Relaxed crystal structures

NeV8N8 (P-6m2), no spin, relaxed in r2SCAN:
{"group": "P-6m2", "cell": {"a": 5.698, "c": 5.291}, "sites": [["Ne", "1a", 0, 0, 0], ["V", "3j", 0.1909, 0.8091, 0], ["V", "1e", "2/3", "1/3", 0], ["V", "3k", 0.1652, 0.8348, 0.5], ["V", "1f", "2/3", "1/3", 0.5], ["N", "6n", 0.8247, 0.1753, 0.2601], ["N", "2h", "1/3", "2/3", 0.2594]]}

V8CN8 (P-6m2), no spin, relaxed in r2SCAN:
{"group": "P-6m2", "cell": {"a": 5.501, "c": 5.414}, "sites": [["C", "1a", 0, 0, 0], ["N", "3j", 0.1614, 0.8386, 0], ["N", "1e", "2/3", "1/3", 0], ["N", "3k", 0.1679, 0.8321, 0.5], ["N", "1f", "2/3", "1/3", 0.5], ["V", "6n", 0.8261, 0.1739, 0.2597], ["V", "2h", "1/3", "2/3", 0.2566]]}
